Relaxed crystal structures

MgS (I4/mcm), relaxed in r2SCAN:
{"group": "I4/mcm", "cell": {"a": 8.516, "c": 5.224}, "sites": [["Mg", "8h", 0.1433, 0.6433, 0], ["S", "8h", 0.3486, 0.8486, 0]]}

MgS (P42/mmc), relaxed in r2SCAN:
{"group": "P4_2/mmc", "cell": {"a": 3.693, "c": 6.768}, "sites": [["Mg", "2c", 0, 0.5, 0], ["S", "2e", 0, 0, 0.25]]}

MgS (P-43m), relaxed in r2SCAN:
{"group": "P-43m", "cell": {"a": 5.913}, "sites": [["Mg", "1a", 0, 0, 0], ["Mg", "3d", 0.5, 0, 0], ["S", "4e", 0.2328, 0.2328, 0.2328]]}

MgS (P63/m), relaxed in r2SCAN:
{"group": "P6_3/m", "cell": {"a": 9.839, "c": 3.511}, "sites": [["Mg", "6h", 0.5211, 0.8564, 0.25], ["S", "6h", 0.3155, 0.8601, 0.75]]}

MgS (I4cm), relaxed in r2SCAN:
{"group": "I4cm", "cell": {"a": 7.963, "c": 6.411}, "sites": [["Mg", "8c", 0.1429, 0.6429, 0], ["S", "8c", 0.346, 0.846, 0.1181]]}
